Relaxed structures from a DFT study of Ar on Co's site at the basal ⟨a⟩ edge dislocation in Co (P63/mmc)

They can include metastable forms and reference structures, such as a clean host or a free molecule. Learned potentials proposed many of the starting structures, and made any amorphous part.

The defect in the dipole's cell (ArCo743, net moment 1233.3 μB), relaxed in RPBE with the first 502 atoms held:
744
Lattice="39.1538 0 0 0.0682 24.4975 2.1788 0 0 8.7151" pbc="T T T"
Co 9.427 5.296 0.511
Co 12.111 5.293 0.528
Co 6.728 5.303 0.561
Co 14.832 5.261 0.603
Co 19.924 0.987 0.742
Co 17.309 1.12 0.718
Co 14.694 1.227 0.691
Co 6.795 1.272 0.68
Co 9.428 1.291 0.673
Co 12.07 1.279 0.676
Co 25.227 4.828 0.71
Co 22.678 4.904 0.705
Co 20.113 5.01 0.694
Co 17.511 5.135 0.667
Co 25.126 0.775 0.777
Co 22.529 0.862 0.76
Co 10.704 9.447 0.927
Co 8.297 9.457 0.914
Co 13.114 9.45 0.887
Co 8.098 3.301 1.234
Co 10.758 3.294 1.22
Co 16.056 3.208 1.316
Co 13.414 3.287 1.257
Co 24.245 15.09 1.342
Co 23.881 2.838 1.432
Co 21.295 2.939 1.408
Co 18.688 3.068 1.37
Co 24.046 6.899 1.417
Co 21.556 6.989 1.432
Co 24.162 10.996 1.392
Co 21.711 11.099 1.433
Co 21.816 15.221 1.413
Co 19.091 7.109 1.463
Co 16.668 7.256 1.538
Co 19.27 11.233 1.478
Co 16.831 11.371 1.524
Co 19.377 15.364 1.459
Co 2.073 15.455 1.482
Co 4.541 15.55 1.504
Co 16.923 15.485 1.489
Co 7.018 15.61 1.521
Co 9.498 15.634 1.53
Co 11.977 15.621 1.527
Co 14.454 15.571 1.511
Co 7.053 11.51 1.598
Co 9.497 11.519 1.625
Co 11.937 11.513 1.614
Co 14.385 11.471 1.573
Co 7.105 7.394 1.748
Co 14.284 7.38 1.679
Co 9.499 7.357 1.81
Co 11.901 7.366 1.789
Co 29.078 17.145 2.542
Co 26.68 17.123 2.584
Co 31.478 17.118 2.581
Co 8.084 5.301 2.708
Co 10.768 5.293 2.689
Co 13.466 5.29 2.739
Co 26.629 12.991 2.748
Co 24.3 17.139 2.715
Co 33.857 17.119 2.71
Co 16.184 5.202 2.819
Co 24.104 8.946 2.848
Co 24.179 13.047 2.793
Co 21.736 13.16 2.842
Co 21.909 17.282 2.842
Co 36.248 17.255 2.838
Co 23.828 0.813 2.948
Co 21.228 0.921 2.93
Co 18.617 1.054 2.909
Co 5.487 1.244 2.867
Co 16.001 1.18 2.883
Co 8.109 1.286 2.854
Co 10.75 1.288 2.852
Co 13.384 1.26 2.861
Co 23.953 4.862 2.887
Co 21.398 4.954 2.88
Co 18.818 5.07 2.862
Co 21.639 9.041 2.872
Co 19.189 9.169 2.905
Co 19.297 13.301 2.887
Co 16.854 13.429 2.932
Co 19.474 17.422 2.902
Co 38.682 17.392 2.898
Co 2 17.507 2.923
Co 17 17.535 2.927
Co 4.494 17.596 2.936
Co 14.507 17.618 2.94
Co 6.996 17.656 2.944
Co 9.501 17.681 2.947
Co 12.005 17.668 2.946
Co 1.774 21.559 2.94
Co 17.234 21.588 2.938
Co 4.356 21.657 2.92
Co 6.929 21.723 2.91
Co 12.077 21.736 2.91
Co 14.652 21.68 2.919
Co 9.502 21.751 2.907
Co 26.424 0.747 2.964
Co 16.754 9.315 2.956
Co 14.325 9.43 3.032
Co 4.591 13.5 2.958
Co 14.402 13.522 2.971
Co 7.047 13.562 2.987
Co 9.499 13.581 2.998
Co 11.949 13.57 2.994
Co 22.46 21.324 3.022
Co 35.703 21.3 3.024
Co 38.328 21.434 2.974
Co 19.834 21.465 2.972
Co 9.501 9.449 3.107
Co 7.091 9.462 3.068
Co 11.908 9.45 3.091
Co 25.101 21.222 3.082
Co 27.752 21.205 3.129
Co 30.413 21.201 3.13
Co 33.064 21.208 3.083
Co 6.774 3.299 3.437
Co 9.428 3.297 3.399
Co 12.088 3.293 3.412
Co 27.871 15.05 3.433
Co 17.375 3.14 3.523
Co 14.736 3.26 3.465
Co 25.459 15.054 3.483
Co 25.169 2.801 3.617
Co 22.59 2.884 3.6
Co 19.995 3.001 3.57
Co 22.799 6.94 3.602
Co 25.295 6.865 3.591
Co 20.319 7.046 3.622
Co 22.936 11.042 3.591
Co 25.389 10.961 3.555
Co 20.49 11.164 3.634
Co 23.031 15.149 3.56
Co 20.598 15.294 3.617
Co 3.142 19.59 3.646
Co 15.861 19.616 3.647
Co 5.689 19.667 3.643
Co 8.231 19.712 3.642
Co 10.772 19.718 3.642
Co 13.314 19.685 3.644
Co 21.213 23.411 3.63
Co 18.601 23.545 3.607
Co 3.012 23.633 3.595
Co 5.606 23.722 3.579
Co 13.402 23.739 3.573
Co 15.998 23.662 3.589
Co 8.2 23.768 3.565
Co 10.802 23.773 3.561
Co 17.873 7.18 3.671
Co 18.051 11.304 3.68
Co 15.61 11.429 3.727
Co 18.152 15.428 3.654
Co 3.305 15.506 3.672
Co 15.69 15.533 3.68
Co 5.779 15.585 3.692
Co 8.258 15.627 3.706
Co 10.738 15.632 3.709
Co 13.216 15.601 3.699
Co 34.491 19.244 3.732
Co 23.664 19.266 3.73
Co 21.01 19.397 3.677
Co 37.147 19.369 3.677
Co 0.583 19.487 3.654
Co 18.421 19.517 3.656
Co 26.449 23.228 3.676
Co 29.087 23.209 3.681
Co 23.829 23.294 3.657
Co 15.473 7.331 3.782
Co 5.828 11.487 3.755
Co 8.277 11.519 3.794
Co 10.717 11.517 3.803
Co 13.16 11.499 3.775
Co 26.388 19.205 3.81
Co 29.078 19.205 3.846
Co 31.767 19.197 3.812
Co 13.095 7.382 3.925
Co 8.299 7.373 3.97
Co 10.701 7.354 3.988
Co 27.876 17.14 4.731
Co 30.28 17.137 4.73
Co 25.489 17.111 4.819
Co 32.668 17.101 4.815
Co 6.728 5.302 4.919
Co 9.427 5.296 4.868
Co 12.111 5.294 4.886
Co 25.404 13.011 4.948
Co 14.694 1.227 5.049
Co 6.795 1.272 5.037
Co 9.428 1.291 5.031
Co 12.07 1.279 5.034
Co 17.511 5.135 5.024
Co 14.831 5.261 4.96
Co 25.342 8.911 5.017
Co 22.87 8.989 5.038
Co 22.956 13.097 4.997
Co 20.517 13.23 5.044
Co 23.109 17.205 4.966
Co 35.048 17.182 4.961
Co 25.126 0.775 5.135
Co 22.529 0.862 5.118
Co 19.924 0.987 5.099
Co 17.309 1.12 5.075
Co 25.227 4.828 5.067
Co 22.678 4.904 5.063
Co 20.113 5.01 5.052
Co 20.412 9.102 5.065
Co 17.97 9.241 5.106
Co 18.077 13.368 5.088
Co 15.628 13.481 5.131
Co 37.459 17.326 5.054
Co 20.697 17.355 5.057
Co 0.76 17.452 5.092
Co 18.241 17.482 5.096
Co 3.245 17.555 5.109
Co 5.744 17.63 5.119
Co 13.257 17.647 5.123
Co 15.755 17.58 5.113
Co 8.248 17.673 5.125
Co 10.753 17.679 5.126
Co 0.477 21.499 5.134
Co 18.531 21.53 5.132
Co 3.067 21.612 5.108
Co 15.941 21.639 5.106
Co 5.642 21.695 5.093
Co 8.215 21.742 5.087
Co 10.789 21.749 5.087
Co 13.364 21.713 5.092
Co 15.539 9.382 5.171
Co 13.114 9.45 5.245
Co 5.819 13.536 5.153
Co 8.274 13.576 5.174
Co 10.724 13.579 5.176
Co 13.175 13.552 5.164
Co 34.384 21.243 5.232
Co 23.78 21.263 5.231
Co 21.144 21.395 5.174
Co 37.018 21.367 5.176
Co 10.704 9.447 5.285
Co 8.297 9.457 5.272
Co 26.425 21.207 5.288
Co 29.083 21.204 5.315
Co 31.741 21.198 5.289
Co 8.099 3.301 5.591
Co 10.759 3.294 5.577
Co 13.414 3.287 5.615
Co 26.667 15.046 5.632
Co 29.075 15.052 5.604
Co 18.688 3.068 5.727
Co 16.056 3.208 5.674
Co 24.162 10.996 5.749
Co 24.245 15.089 5.7
Co 6.902 23.75 5.75
Co 9.5 23.775 5.739
Co 12.103 23.761 5.744
Co 23.881 2.838 5.789
Co 21.295 2.939 5.766
Co 24.046 6.899 5.774
Co 21.556 6.989 5.789
Co 19.091 7.109 5.82
Co 21.711 11.099 5.791
Co 19.27 11.233 5.835
Co 21.816 15.221 5.771
Co 19.377 15.364 5.816
Co 2.073 15.455 5.839
Co 16.923 15.485 5.847
Co 38.447 19.429 5.842
Co 1.865 19.542 5.828
Co 19.71 19.459 5.843
Co 4.416 19.633 5.823
Co 17.138 19.57 5.829
Co 6.96 19.694 5.821
Co 9.501 19.72 5.82
Co 12.043 19.706 5.822
Co 14.587 19.655 5.824
Co 22.522 23.348 5.822
Co 25.137 23.254 5.847
Co 19.906 23.478 5.797
Co 17.298 23.608 5.777
Co 4.309 23.683 5.766
Co 14.7 23.706 5.76
Co 16.668 7.256 5.895
Co 16.831 11.371 5.882
Co 14.385 11.471 5.93
Co 4.541 15.55 5.861
Co 7.018 15.61 5.879
Co 9.498 15.634 5.888
Co 11.977 15.621 5.884
Co 14.454 15.571 5.869
Co 22.325 19.331 5.877
Co 35.831 19.305 5.878
Co 27.766 23.214 5.859
Co 14.284 7.38 6.036
Co 7.053 11.51 5.956
Co 9.497 11.519 5.982
Co 11.937 11.513 5.972
Co 25.026 19.218 5.951
Co 27.737 19.205 6.015
Co 30.42 19.202 6.016
Co 33.129 19.204 5.953
Co 7.105 7.393 6.106
Co 11.901 7.366 6.147
Co 9.498 7.357 6.167
Co 26.68 17.123 6.941
Co 29.078 17.146 6.9
Co 31.477 17.117 6.939
Co 10.768 5.293 7.047
Co 8.084 5.301 7.065
Co 13.467 5.29 7.097
Co 26.629 12.991 7.106
Co 24.3 17.137 7.073
Co 33.857 17.12 7.067
Co 5.487 1.244 7.225
Co 16.001 1.18 7.24
Co 8.109 1.286 7.211
Co 10.75 1.288 7.21
Co 13.385 1.26 7.218
Co 23.953 4.862 7.244
Co 21.398 4.954 7.237
Co 18.818 5.07 7.22
Co 16.184 5.202 7.176
Co 24.104 8.946 7.205
Co 21.639 9.041 7.229
Co 24.179 13.047 7.151
Co 21.736 13.16 7.199
Co 19.297 13.3 7.245
Co 21.909 17.282 7.2
Co 36.248 17.255 7.195
Co 26.424 0.747 7.322
Co 23.828 0.813 7.305
Co 21.228 0.921 7.288
Co 18.617 1.054 7.266
Co 19.189 9.169 7.262
Co 16.754 9.314 7.314
Co 16.854 13.429 7.289
Co 4.591 13.5 7.315
Co 14.402 13.522 7.328
Co 7.047 13.562 7.345
Co 19.474 17.422 7.259
Co 38.682 17.392 7.256
Co 2 17.507 7.28
Co 17.001 17.535 7.285
Co 4.494 17.596 7.293
Co 14.507 17.618 7.297
Co 6.996 17.656 7.302
Co 9.501 17.681 7.305
Co 12.005 17.668 7.304
Co 38.328 21.434 7.332
Co 19.834 21.465 7.33
Co 1.774 21.558 7.298
Co 17.234 21.588 7.296
Co 4.356 21.658 7.278
Co 6.929 21.723 7.268
Co 12.077 21.736 7.267
Co 14.652 21.68 7.276
Co 9.502 21.751 7.265
Co 14.325 9.43 7.389
Co 7.091 9.461 7.426
Co 11.908 9.45 7.449
Co 9.499 13.581 7.356
Co 11.949 13.57 7.351
Co 25.101 21.222 7.439
Co 33.064 21.208 7.441
Co 22.461 21.324 7.38
Co 35.703 21.3 7.382
Co 9.501 9.449 7.464
Co 27.753 21.205 7.486
Co 30.413 21.201 7.487
Co 6.773 3.299 7.794
Co 9.428 3.296 7.756
Co 12.088 3.293 7.769
Co 14.736 3.26 7.823
Co 25.459 15.055 7.841
Co 27.871 15.051 7.79
Co 19.995 3.001 7.927
Co 17.375 3.14 7.881
Co 25.295 6.865 7.948
Co 22.936 11.042 7.948
Co 25.389 10.961 7.912
Co 23.031 15.149 7.917
Co 5.605 23.722 7.937
Co 13.402 23.739 7.93
Co 15.998 23.662 7.947
Co 8.2 23.768 7.922
Co 10.802 23.773 7.919
Co 25.169 2.801 7.975
Co 22.59 2.884 7.958
Co 22.799 6.94 7.959
Co 20.319 7.046 7.98
Co 17.873 7.18 8.028
Co 20.49 11.164 7.992
Co 18.051 11.304 8.037
Co 20.598 15.294 7.975
Co 18.152 15.428 8.011
Co 3.305 15.506 8.03
Co 15.69 15.532 8.037
Co 5.779 15.585 8.049
Co 21.01 19.397 8.035
Co 37.147 19.368 8.035
Co 0.583 19.487 8.012
Co 18.421 19.517 8.013
Co 3.142 19.59 8.003
Co 15.861 19.616 8.005
Co 5.689 19.667 8
Co 8.231 19.712 7.999
Co 10.772 19.718 8
Co 13.314 19.685 8.001
Co 26.449 23.228 8.033
Co 29.087 23.209 8.039
Co 23.829 23.294 8.014
Co 21.214 23.411 7.987
Co 18.601 23.545 7.965
Co 3.012 23.633 7.953
Co 15.473 7.33 8.139
Co 15.61 11.429 8.085
Co 5.828 11.487 8.112
Co 13.16 11.5 8.132
Co 8.258 15.627 8.063
Co 10.738 15.632 8.067
Co 13.216 15.601 8.056
Co 34.491 19.245 8.09
Co 23.664 19.265 8.088
Co 8.276 11.519 8.152
Co 10.717 11.517 8.16
Co 26.389 19.205 8.168
Co 29.079 19.205 8.204
Co 31.768 19.196 8.169
Co 8.298 7.372 8.327
Co 10.701 7.354 8.346
Co 13.095 7.382 8.282
Co 27.876 17.14 9.089
Co 30.281 17.137 9.088
Co 25.489 17.112 9.176
Co 32.668 17.101 9.172
Co 25.404 13.012 9.306
Co 23.109 17.205 9.323
Co 35.048 17.182 9.318
Co 25.342 8.911 9.374
Co 22.87 8.989 9.395
Co 20.412 9.102 9.423
Co 22.956 13.097 9.354
Co 20.517 13.23 9.401
Co 18.077 13.368 9.446
Co 37.459 17.326 9.411
Co 20.697 17.355 9.415
Co 0.76 17.452 9.449
Co 5.642 21.695 9.45
Co 8.215 21.742 9.444
Co 10.789 21.749 9.444
Co 13.364 21.713 9.449
Co 17.97 9.241 9.464
Co 15.539 9.382 9.529
Co 5.819 13.536 9.511
Co 15.628 13.481 9.489
Co 8.274 13.576 9.531
Co 10.724 13.579 9.534
Co 13.175 13.551 9.521
Co 18.241 17.482 9.453
Co 3.245 17.555 9.466
Co 5.744 17.63 9.477
Co 13.257 17.647 9.48
Co 15.755 17.58 9.471
Co 8.248 17.673 9.482
Co 10.753 17.679 9.484
Co 21.144 21.395 9.532
Co 37.018 21.367 9.533
Co 0.477 21.499 9.492
Co 18.531 21.53 9.49
Co 3.066 21.612 9.465
Co 15.941 21.639 9.463
Co 26.425 21.207 9.645
Co 31.741 21.198 9.647
Co 34.384 21.243 9.589
Co 23.78 21.263 9.588
Co 29.083 21.204 9.672
Co 26.667 15.047 9.99
Co 29.075 15.052 9.961
Co 17.298 23.608 10.134
Co 4.309 23.683 10.124
Co 6.902 23.75 10.108
Co 14.7 23.706 10.117
Co 9.5 23.776 10.097
Co 12.103 23.761 10.102
Co 22.325 19.33 10.234
Co 35.831 19.305 10.236
Co 38.447 19.429 10.2
Co 1.865 19.542 10.185
Co 19.71 19.459 10.2
Co 4.416 19.632 10.18
Co 17.138 19.57 10.187
Co 6.96 19.694 10.178
Co 9.501 19.72 10.178
Co 12.043 19.706 10.179
Co 14.587 19.655 10.181
Co 27.766 23.214 10.216
Co 22.522 23.348 10.18
Co 25.137 23.254 10.204
Co 19.906 23.478 10.154
Co 25.026 19.219 10.308
Co 33.129 19.204 10.31
Co 27.738 19.205 10.373
Co 30.42 19.201 10.373
Co 4.021 5.225 0.642
Co 1.574 1.082 0.725
Co 4.184 1.2 0.7
Co 27.761 4.784 0.711
Co 30.3 4.777 0.712
Co 32.849 4.826 0.717
Co 37.952 4.992 0.707
Co 1.39 5.096 0.687
Co 27.722 0.729 0.791
Co 30.322 0.722 0.793
Co 32.918 0.743 0.785
Co 35.516 0.831 0.772
Co 38.122 0.937 0.751
Co 35.402 4.765 0.812
Co 5.883 9.448 0.855
Co 2.824 3.165 1.348
Co 5.456 3.276 1.289
Co 29.024 2.746 1.449
Co 26.453 2.772 1.444
Co 31.596 2.758 1.448
Co 36.777 2.892 1.434
Co 0.207 3.026 1.393
Co 26.538 6.841 1.411
Co 29.032 6.818 1.407
Co 31.519 6.833 1.417
Co 26.613 10.938 1.364
Co 29.061 10.92 1.356
Co 31.512 10.935 1.362
Co 33.959 11.001 1.4
Co 36.436 11.093 1.436
Co 36.336 15.201 1.409
Co 34.16 2.8 1.45
Co 34 6.886 1.532
Co 36.612 6.972 1.541
Co 39.069 7.077 1.451
Co 2.345 7.209 1.492
Co 38.877 11.204 1.464
Co 2.164 11.334 1.506
Co 38.776 15.337 1.453
Co 4.736 7.353 1.605
Co 4.604 11.45 1.552
Co 29.068 12.983 2.727
Co 31.509 12.988 2.745
Co 2.697 5.163 2.845
Co 5.371 5.28 2.781
Co 26.577 8.888 2.829
Co 29.053 8.866 2.821
Co 31.533 8.887 2.825
Co 33.962 13.041 2.797
Co 36.409 13.146 2.843
Co 36.816 0.885 2.944
Co 0.272 1.014 2.915
Co 2.88 1.145 2.891
Co 26.493 4.801 2.889
Co 29.03 4.778 2.889
Co 31.569 4.788 2.888
Co 34.112 4.832 2.927
Co 36.685 4.917 2.924
Co 0.097 5.035 2.871
Co 34.014 8.949 2.874
Co 36.493 9.036 2.894
Co 38.952 9.142 2.888
Co 2.241 9.271 2.93
Co 38.851 13.271 2.879
Co 2.141 13.398 2.918
Co 29.021 0.721 2.972
Co 31.62 0.732 2.967
Co 34.218 0.785 2.96
Co 4.67 9.405 2.994
Co 30.276 15.049 3.431
Co 4.139 3.23 3.498
Co 27.838 10.925 3.537
Co 30.285 10.923 3.535
Co 32.688 15.048 3.48
Co 30.31 2.747 3.626
Co 27.739 2.754 3.626
Co 32.878 2.772 3.624
Co 35.466 2.849 3.616
Co 38.067 2.954 3.589
Co 1.513 3.096 3.55
Co 27.786 6.825 3.586
Co 30.282 6.821 3.587
Co 32.778 6.855 3.6
Co 35.309 6.921 3.614
Co 37.828 7.021 3.621
Co 1.129 7.141 3.641
Co 32.736 10.965 3.555
Co 35.2 11.038 3.591
Co 37.658 11.149 3.626
Co 35.119 15.133 3.554
Co 37.555 15.269 3.612
Co 0.846 15.397 3.647
Co 36.957 23.379 3.637
Co 0.415 23.505 3.615
Co 3.545 7.282 3.717
Co 0.945 11.268 3.663
Co 3.383 11.397 3.707
Co 31.722 23.212 3.679
Co 34.342 23.271 3.662
Co 5.922 7.397 3.86
Co 27.848 12.984 4.911
Co 30.286 12.983 4.909
Co 32.731 13.012 4.946
Co 1.398 5.097 5.04
Co 4.023 5.226 4.997
Co 27.813 8.873 5.002
Co 30.286 8.874 5.001
Co 32.757 8.918 5.013
Co 35.185 13.096 4.996
Co 37.632 13.212 5.039
Co 27.72 0.728 5.148
Co 30.319 0.722 5.149
Co 32.915 0.749 5.141
Co 35.517 0.822 5.129
Co 38.127 0.944 5.107
Co 1.578 1.082 5.08
Co 4.185 1.2 5.056
Co 27.76 4.784 5.067
Co 30.292 4.775 5.068
Co 32.82 4.802 5.066
Co 35.397 4.891 5.095
Co 37.988 4.972 5.054
Co 35.255 8.964 5.061
Co 37.738 9.092 5.055
Co 1.027 9.207 5.087
Co 3.458 9.343 5.137
Co 0.919 13.336 5.076
Co 3.366 13.454 5.116
Co 5.884 9.448 5.212
Co 5.456 3.276 5.647
Co 31.48 15.043 5.63
Co 2.825 3.164 5.705
Co 33.978 6.888 5.692
Co 36.633 6.972 5.705
Co 26.613 10.939 5.722
Co 29.06 10.923 5.713
Co 31.508 10.943 5.721
Co 33.968 11.002 5.738
Co 33.902 15.08 5.694
Co 29.023 2.743 5.806
Co 26.453 2.771 5.801
Co 31.593 2.752 5.806
Co 34.171 2.798 5.781
Co 36.766 2.89 5.763
Co 0.212 3.022 5.752
Co 26.537 6.841 5.766
Co 29.028 6.818 5.763
Co 31.512 6.833 5.763
Co 39.074 7.077 5.801
Co 2.348 7.21 5.85
Co 36.429 11.098 5.775
Co 38.88 11.211 5.823
Co 36.335 15.2 5.765
Co 38.776 15.335 5.81
Co 35.649 23.316 5.827
Co 38.264 23.441 5.803
Co 1.716 23.572 5.783
Co 2.165 11.336 5.863
Co 4.605 11.45 5.909
Co 30.406 23.207 5.86
Co 33.034 23.234 5.85
Co 4.737 7.354 5.961
Co 5.372 5.281 7.139
Co 29.067 12.985 7.085
Co 31.507 12.993 7.102
Co 33.958 13.047 7.148
Co 2.882 1.143 7.248
Co 34.041 4.723 7.218
Co 26.491 4.8 7.246
Co 29.022 4.774 7.248
Co 31.544 4.778 7.249
Co 36.773 4.815 7.208
Co 0.125 5.029 7.233
Co 2.703 5.161 7.204
Co 26.575 8.889 7.186
Co 29.046 8.869 7.179
Co 31.515 8.893 7.185
Co 33.973 9.045 7.182
Co 36.53 9.141 7.205
Co 36.411 13.15 7.196
Co 38.853 13.275 7.237
Co 29.02 0.719 7.33
Co 31.617 0.727 7.323
Co 34.215 0.785 7.313
Co 36.822 0.884 7.295
Co 0.277 1.008 7.271
Co 38.968 9.15 7.251
Co 2.247 9.274 7.289
Co 2.141 13.399 7.275
Co 4.672 9.406 7.352
Co 32.688 15.048 7.838
Co 30.276 15.05 7.789
Co 1.52 3.09 7.91
Co 4.14 3.229 7.856
Co 27.779 6.825 7.944
Co 30.266 6.82 7.944
Co 32.673 6.855 7.94
Co 27.836 10.926 7.895
Co 30.28 10.928 7.894
Co 32.727 10.97 7.917
Co 35.196 11.061 7.948
Co 35.119 15.132 7.913
Co 30.304 2.741 7.987
Co 27.737 2.752 7.984
Co 32.869 2.766 7.99
Co 35.469 2.85 7.966
Co 38.08 2.947 7.955
Ar 35.304 6.831 7.976
Co 37.92 7.024 7.961
Co 1.144 7.141 8.001
Co 37.663 11.155 7.989
Co 0.949 11.273 8.021
Co 37.554 15.269 7.97
Co 0.847 15.398 8.005
Co 31.722 23.213 8.035
Co 34.341 23.27 8.019
Co 36.958 23.378 7.993
Co 0.416 23.506 7.971
Co 3.554 7.281 8.077
Co 3.385 11.399 8.065
Co 5.924 7.399 8.218
Co 27.849 12.984 9.27
Co 30.289 12.982 9.269
Co 32.735 13.018 9.305
Co 27.815 8.873 9.36
Co 30.295 8.873 9.36
Co 32.787 8.89 9.371
Co 37.712 9.061 9.412
Co 1.019 9.206 9.445
Co 35.187 13.092 9.358
Co 37.63 13.217 9.398
Co 0.918 13.335 9.435
Co 35.254 9.088 9.45
Co 3.456 9.342 9.495
Co 3.365 13.454 9.474
Co 31.48 15.045 9.988
Co 33.903 15.078 10.054
Co 1.717 23.57 10.142
Co 30.405 23.205 10.219
Co 33.033 23.235 10.208
Co 35.649 23.321 10.186
Co 38.265 23.441 10.161
